Relaxed surfaces of PbYDy2B (P4/mmm)

Miller indices refer to the conventional cell with roughly a = 5.0 Å, c = 5.1 Å. A slab's termination, or an adsorbate's site, needn't be the most stable one. Unless it was free, the lattice is the bulk crystal's, which may come from another functional.

A (100) slab (3 B, 6 Dy, 3 Pb and 3 Y atoms), relaxed in r2SCAN with the first 5 atoms held:
15
Lattice="5.0228 0 0 0 5.034 0 0 0 27.897" pbc="T T F"
Pb 0 0 12.693
Dy 2.511 2.517 12.693
Y 2.511 0 15.204
Dy 0 2.517 15.204
B 2.511 2.517 15.204
Dy 2.511 2.517 7.668
Pb 0 0 7.942
Y 2.511 0 10.142
Dy 0 2.517 10.13
B 2.511 2.517 10.125
Pb 0 0 17.759
Dy 2.511 2.517 17.753
Dy 0 2.517 20.224
B 2.511 2.517 20.203
Y 2.511 0 20.264

A (001) slab (3 B, 6 Dy, 3 Pb and 3 Y atoms), relaxed in r2SCAN with the first 5 atoms held:
15
Lattice="5.0228 0 0 0 5.0228 0 0 0 27.925" pbc="T T F"
Pb 0 0 12.704
Y 2.511 2.511 12.704
Dy 2.511 0 15.221
Dy 0 2.511 15.221
B 2.511 2.511 15.221
Y 2.511 2.511 7.661
Pb 0 0 7.955
Dy 2.511 0 10.142
Dy 0 2.511 10.142
B 2.511 2.511 10.129
Pb 0 0 17.778
Y 2.511 2.511 17.775
B 2.511 2.511 20.231
Dy 2.511 0 20.275
Dy 0 2.511 20.275

A (110) slab (4 B, 8 Dy, 4 Pb and 4 Y atoms), relaxed in r2SCAN:
20
Lattice="5.034 0 0 0 7.1033 0 0 0 29.5467" pbc="T T F"
Dy 2.517 2.231 8.201
B 2.517 0.156 9.377
Y 0 7.025 9.424
Pb 0 3.364 9.693
Dy 2.517 5.07 10.946
Dy 2.517 1.521 11.448
B 2.517 3.577 13.009
Pb 0 7.056 12.982
Y 0 3.516 13.052
Dy 2.517 5.543 14.537
Dy 2.517 1.991 15.01
B 2.517 0.025 16.538
Y 0 7.068 16.494
Pb 0 3.504 16.564
Dy 2.517 5.073 18.098
Dy 2.517 1.518 18.6
Pb 0 6.915 19.854
Y 0 3.473 20.123
B 2.517 3.707 20.17
Dy 2.517 5.783 21.346

A (101) slab (8 B, 16 Dy, 8 Pb and 8 Y atoms), relaxed in r2SCAN:
40
Lattice="7.1113 0 0 0 10.0456 0 0 0 29.5625" pbc="T T F"
Y 4.675 2.511 8.171
Dy 2.433 7.534 8.169
B 6.811 2.511 9.315
B 0.312 7.534 9.318
Dy 0.003 5.025 9.358
Dy 0.003 10.044 9.358
Pb 3.568 5.032 9.689
Pb 3.568 10.037 9.689
Y 1.837 2.511 11.076
Dy 5.293 7.534 11.075
Dy 5.448 2.511 11.365
Y 1.689 7.534 11.365
Pb 0.016 0.005 12.977
Dy 3.572 0 13.029
B 3.513 2.511 13.016
Pb 0.016 5.018 12.977
Dy 3.572 5.023 13.029
B 3.63 7.534 13.018
Dy 1.682 2.511 14.685
Y 5.468 7.534 14.686
Y 5.238 2.511 14.877
Dy 1.914 7.534 14.877
Dy 0.023 0 16.533
B 7.076 2.511 16.545
Dy 0.023 5.023 16.533
B 0.082 7.534 16.546
Pb 3.579 5.027 16.586
Pb 3.579 10.041 16.586
Y 1.906 2.511 18.197
Dy 5.259 7.534 18.197
Dy 5.413 2.511 18.487
Y 1.759 7.534 18.487
Pb 0.027 0.009 19.873
Pb 0.027 5.014 19.873
Dy 3.593 0.002 20.205
B 3.283 2.511 20.244
Dy 3.593 5.021 20.205
B 3.895 7.534 20.248
Dy 1.162 2.511 21.394
Y 6.032 7.534 21.391
